Relaxed structures: Im-3m K(110) on P63/mmc Ru(10-10)

4 cells of K(110) on 7 of Ru(10-10), with [1-13] along [1-21-6]; the film is strained by +1.8% and −0.4% in the plane and −1.0% along its normal. The learned potential PET-MAD placed the film on the substrate, for up to three pairs of terminations. DFT then relaxed up to 6 Å on each side of the interface, with the rest of the substrate held and the rest of the film rigid, and the same atoms of each slab alone.

The interface (K16Ru70), relaxed in r2SCAN+rVV10:
86
Lattice="2.6992 8.5338 0 -8.0975 4.2669 0 0 0 38.4" pbc="T T F"
Ru -5.397 3.196 7.253
Ru -2.698 3.196 7.253
Ru 0.001 3.196 7.253
Ru -5.397 7.463 7.253
Ru -2.698 7.463 7.253
Ru 0.001 7.463 7.253
Ru -5.397 11.73 7.253
Ru -1.348 1.063 7.915
Ru -6.746 5.33 7.915
Ru -4.047 5.33 7.915
Ru -1.348 5.33 7.915
Ru 1.352 5.33 7.915
Ru -4.047 9.597 7.915
Ru -1.348 9.597 7.915
Ru -4.05 3.199 9.438
Ru -1.35 3.199 9.438
Ru -6.749 7.466 9.438
Ru -4.05 7.466 9.438
Ru -1.35 7.466 9.438
Ru 1.349 7.466 9.438
Ru -4.05 11.732 9.438
Ru 0 1.065 10.208
Ru -5.399 5.332 10.208
Ru -2.699 5.332 10.208
Ru 0 5.332 10.208
Ru -5.399 9.598 10.208
Ru -2.699 9.598 10.208
Ru 0 9.598 10.208
Ru -5.399 3.2 11.792
Ru -2.7 3.2 11.792
Ru -0.001 3.2 11.792
Ru -5.399 7.466 11.792
Ru -2.7 7.466 11.792
Ru -0.001 7.466 11.792
Ru -5.399 11.733 11.792
Ru -1.35 1.067 12.547
Ru -6.748 5.332 12.544
Ru -4.05 5.334 12.546
Ru -1.349 5.332 12.546
Ru 1.349 5.334 12.544
Ru -4.049 9.599 12.547
Ru -1.35 9.6 12.543
Ru -4.048 3.2 14.136
Ru -1.349 3.199 14.141
Ru -6.747 7.466 14.135
Ru -4.048 7.467 14.141
Ru -1.35 7.465 14.136
Ru 1.351 7.468 14.139
Ru -4.049 11.732 14.139
Ru 0.005 1.066 14.874
Ru -5.399 5.332 14.873
Ru -2.699 5.333 14.874
Ru 0.003 5.334 14.872
Ru -5.402 9.6 14.874
Ru -2.693 9.601 14.873
Ru -0.005 9.599 14.872
Ru -5.398 3.203 16.422
Ru -2.698 3.193 16.447
Ru 0.003 3.208 16.429
Ru -5.401 7.458 16.431
Ru -2.7 7.473 16.446
Ru -0.002 7.463 16.421
Ru -5.398 11.733 16.454
Ru -1.343 1.063 17.107
Ru -6.756 5.342 17.132
Ru -4.037 5.317 17.119
Ru -1.359 5.35 17.117
Ru 1.358 5.324 17.131
Ru -4.053 9.604 17.109
Ru -1.349 9.6 17.135
K -5.706 3.131 19.7
K -0.922 3.224 19.682
K -4.446 7.447 19.687
K 0.356 7.534 19.685
K -6.312 5.083 23.735
K 1.477 5.809 23.675
K -2.293 2.874 23.802
K -2.561 8.034 23.751
K -2.407 5.471 27.444
K -6.456 7.605 27.444
K 0.967 8.671 27.444
K -3.082 10.805 27.444
K -2.068 2.803 31.151
K -6.117 4.936 31.151
K 1.306 6.003 31.151
K -2.743 8.137 31.151

The strained slab of Im-3m K(110) alone (K16), relaxed in r2SCAN+rVV10:
16
Lattice="2.6992 8.5338 0 -8.0975 4.2669 0 0 0 25.6" pbc="T T F"
K -6.313 7.635 7.336
K 1.126 8.694 7.337
K -2.264 5.505 7.371
K -2.928 10.82 7.365
K -2.068 2.804 10.929
K -6.11 4.959 10.924
K 1.303 6.014 10.923
K -2.743 8.155 10.946
K -2.408 5.485 14.651
K -6.457 7.618 14.651
K 0.966 8.685 14.651
K -3.083 10.818 14.651
K -2.07 2.817 18.359
K -6.118 4.95 18.359
K 1.305 6.017 18.359
K -2.744 8.15 18.359
